Computed properties of WMo4Al3 (I4/mcm)

This crystal was built from WMo4Si3 (I4/mcm; itself a constructed crystal) by replacing Si by Al.

How was it computed?
We optimised the atoms and lattice with plane-wave r2SCAN in VASP, keeping the symmetry. For comparison we relaxed it with the machine-learned potential PET-MAD-S 1.6.

Computing times, on virtual CPUs of a shared Intel Xeon server
Method | k-points | One run
r2SCAN (VASP) | 7×7×7 | 3.4 min on 12 CPUs
PET-MAD-S 1.6 | n/a | under 1 s on 1 CPU
One run is the wall time to compute the 16-atom cell from scratch, at fixed geometry with those k-points, plus any analysis of its bands, orbitals and charges, which differs between methods.

The density of states is a broadened average over interpolated bands, and can be 20% or more from the value at the Fermi level itself.

Where are the atoms?
The crystal is tetragonal (I4/mcm). Its primitive cell in extended XYZ format, in Å:
16
Lattice="-4.9507 4.9507 2.5002 4.9507 -4.9507 2.5002 4.9507 4.9507 -2.5002" pbc="T T T"
Al 0 0 3.75
Al 0 0 1.25
Al 6.666 1.715 0
Al -1.715 3.235 2.5
Al 3.235 1.715 2.5
Al 1.715 3.235 0
Mo 0.704 2.328 2.5
Mo 4.246 2.623 0
Mo 2.623 5.655 0
Mo 2.328 -0.704 2.5
Mo 0.704 7.573 0
Mo 4.246 -2.623 2.5
Mo 2.623 4.246 2.5
Mo 2.328 0.704 0
W 4.951 0 1.25
W 0 4.951 1.25

What is known of its stability?
At 0 K, PET-MAD-S 1.6 finds no imaginary vibration at the zone centre.

What does the calculation predict?
Method | Formation energy (eV/atom) | Volume per atom (Å³) | Bulk modulus (GPa) | Density of states within 0.4 eV of E_F (states/eV per atom)
r2SCAN | −0.146 | 15.32 | n/a | 0.54
PET-MAD-S 1.6 | −0.135 | 15.32 | 196 | n/a

It has no band gap in r2SCAN, and the states at the Fermi level are mainly Mo d.